Relaxed structures: I41md TaAs(001) on Fm-3m CaO(100)

1 cell of TaAs(001) on 1 of CaO(100), with [100] along [011]; the film is strained by −1.4% and −1.4% in the plane and +1.4% along its normal. The learned potential PET-MAD placed the film on the substrate, for up to three pairs of terminations. DFT then relaxed up to 6 Å on each side of the interface, with the rest of the substrate held and the rest of the film rigid, and the same atoms of each slab alone.

The interface (4 As, 8 Ca, 8 O and 4 Ta atoms), relaxed in r2SCAN+rVV10:
24
Lattice="3.3892 0 0 0 3.3892 0 0 0 43.2" pbc="T T F"
Ca 1.695 1.692 7.29
O 3.389 3.386 7.321
O 1.694 1.694 9.666
Ca 0.001 3.388 9.656
O 0 0 12.048
Ca 1.695 1.695 12.048
Ca 0 0 14.445
O 1.695 1.695 14.445
O 0 0 16.841
Ca 1.695 1.695 16.841
Ca 0 0 19.238
O 1.695 1.695 19.238
O 0.002 0.001 21.621
Ca 1.697 1.695 21.618
Ca 0.004 0.002 24.008
O 1.699 1.696 24.004
Ta 1.7 1.697 26.151
As 0.006 0.002 27.009
Ta 0.007 1.697 29.004
As 1.702 0.003 29.989
Ta 0.007 0.003 31.957
As 1.702 1.697 32.962
Ta 1.704 0 34.976
As 0.007 1.695 35.951

The strained slab of I41md TaAs(001) alone (4 As and 4 Ta atoms), relaxed in r2SCAN+rVV10:
8
Lattice="3.3892 0 0 0 3.3892 0 0 0 23.04" pbc="T T F"
Ta 1.713 1.698 6.531
As 0.018 0.004 7.387
Ta 0.018 1.698 9.36
As 1.713 0.004 10.365
Ta 0.018 0.004 12.323
As 1.713 1.698 13.329
Ta 1.715 0.001 15.342
As 0.018 1.696 16.318
